Relaxed structures: bilayer SnCPH3O3

The layers stand free in vacuum.

One layer alone (2 C, 6 H, 6 O, 2 P and 2 Sn atoms), relaxed in r2SCAN+rVV10:
18
Lattice="4.5566 -0.0222 0 -3.3743 6.4437 0 0 0 29.16" pbc="T T F"
H -1.979 5.168 15.025
H -0.609 4.033 15.079
C -1.382 4.522 15.671
H 2.52 3.749 16.118
O 3.609 0.12 16.301
P -0.64 5.501 16.97
Sn 0.585 1.459 17.057
O -1.782 6.155 17.786
O 0.149 4.53 17.856
O -0.442 1.321 18.879
O 2.181 2.92 18.95
Sn 1.175 4.669 19.678
P 3.325 2.268 19.766
O -0.359 3.354 20.435
H 1.931 0.536 20.619
C 2.584 1.288 21.064
H 3.359 0.8 21.656
H 1.987 1.933 21.711
